Relaxed crystal structures

LuAu2Zn (R-3m), relaxed in r2SCAN:
{"group": "R-3m", "cell": {"a": 4.573, "c": 12.476}, "sites": [["Lu", "3a", 0, 0, 0], ["Zn", "3b", 0, 0, 0.5], ["Au", "6c", 0, 0, 0.2328]]}
